Relaxed structures from a DFT study of the reaction O-AlMe(OiPr)* + O3 → O-Al(OiPr)(OOOMe)* (oxidant's insertion; following O-H* + AlMe2(OiPr) → O-AlMe(OiPr)* + CH4; the grafted Al is bonded to one O and one OH of the surface) on α-cristobalite SiO2(101) with 4.9 single silanols per nm²

They can include metastable forms and reference structures, such as a clean host or a free molecule. Learned potentials proposed many of the starting structures, and made any amorphous part.

A slab (AlC4H25O68Si32), relaxed in r2SCAN+rVV10 with the first 40 atoms held:
130
Lattice="12.8567 0 0 -2.0524 12.6918 0 0 0 25" pbc="T T F"
H 7.08 2.814 6
H 3.353 5.987 6
H -0.375 9.16 6
H 8.755 12.333 6
H 1.73 0.184 6.474
H 10.859 3.357 6.474
H 7.132 6.53 6.474
H 3.405 9.703 6.474
O 5.86 1.102 7.332
O 2.133 4.275 7.332
O 11.262 7.448 7.332
O 7.535 10.621 7.332
Si 6.589 2.542 7.355
Si 2.862 5.715 7.355
Si -0.866 8.888 7.355
Si 8.264 12.061 7.355
Si 2.254 0.294 7.843
O 9.266 0.518 7.774
Si 11.383 3.467 7.843
O 5.539 3.691 7.774
Si 7.656 6.64 7.843
O 1.812 6.864 7.774
Si 3.929 9.813 7.843
O 10.942 10.037 7.774
O 0 2.816 7.898
O 9.129 5.989 7.898
O 5.402 9.162 7.898
O 1.675 12.335 7.898
Si 5.232 0.017 8.345
O 2.383 1.84 8.29
Si 1.505 3.19 8.345
O 11.512 5.013 8.29
Si 10.634 6.363 8.345
O 7.785 8.186 8.29
Si 6.907 9.536 8.345
O 4.058 11.358 8.29
O 7.806 2.577 8.414
O 4.078 5.75 8.414
O 0.351 8.923 8.414
O 9.48 12.096 8.414
Si 9.108 1.72 8.852
O 10.407 2.677 8.864
Si 5.378 4.891 8.851
O 6.678 5.85 8.863
Si 1.65 8.063 8.851
O 2.952 9.021 8.863
Si 10.784 11.237 8.857
O -0.777 12.199 8.861
O 5.218 0.675 9.817
O 1.514 3.852 9.812
O 10.645 7.008 9.823
O 6.909 10.188 9.825
O 5.2 4.293 10.34
O 1.458 7.463 10.336
O 8.939 1.147 10.358
O 10.631 10.653 10.357
O 0.041 2.229 11.248
Si 4.521 0.483 11.258
Si 0.83 3.644 11.251
O 9.142 5.404 11.262
Si 9.96 6.802 11.264
O 5.428 8.572 11.26
Si 6.241 9.966 11.273
O 1.692 11.761 11.285
O 3.544 1.714 11.601
O -0.188 4.861 11.56
O 8.967 8.036 11.582
O 5.24 11.194 11.622
Si 9.42 1.404 11.885
Si 5.652 4.548 11.875
Si 1.923 7.718 11.867
Si -1.763 10.902 11.895
O 3.387 7.093 12.137
O 10.875 0.796 12.191
O 9.51 2.974 12.228
O 7.116 3.935 12.174
O 5.787 6.127 12.175
O 2.054 9.291 12.17
O -0.307 10.298 12.221
O -1.661 12.48 12.207
O 5.728 0.513 12.352
Si 12.436 1.167 12.389
O 1.984 3.691 12.377
Si 8.66 4.338 12.39
O 11.111 6.817 12.401
Si 4.931 7.481 12.363
O 7.402 9.996 12.399
Si 1.258 10.676 12.429
Si -0.41 5.963 12.73
Si 8.741 9.149 12.738
Si 5.007 12.378 12.683
O 8.348 0.63 12.839
Si 3.296 2.825 12.772
O 4.58 3.817 12.835
O 0.856 6.963 12.824
O 10.003 10.15 12.833
O 5.171 8.092 13.85
O -0.142 1.812 13.854
O 8.907 4.984 13.865
O 1.654 11.261 13.857
O -0.756 5.227 14.142
H 6.095 8.131 14.129
H 0.782 1.797 14.152
O 2.92 2.151 14.18
H 9.821 4.948 14.18
O 8.392 8.422 14.158
O 4.586 11.725 14.159
H 8.833 7.588 14.348
H -0.286 4.415 14.356
H 3.576 1.572 14.677
H 5.194 11.194 14.757
H 7.016 1.867 15.036
H 5.744 3.098 14.999
Al 2.867 11.766 14.955
O 4.637 0.693 15.464
C 6.31 2.429 15.651
H 6.712 9.001 16.221
O 3.216 10.543 16.199
O 5.571 10.643 16.236
C 5.372 1.5 16.402
H 6.886 3.038 16.351
H 4.957 8.668 16.378
H 3.786 2.939 16.66
C 5.778 9.309 16.696
O 4.332 11.144 16.858
H 5.962 0.833 17.039
C 4.384 2.258 17.269
H 3.712 1.565 17.777
H 5.891 9.315 17.779
H 4.912 2.844 18.023
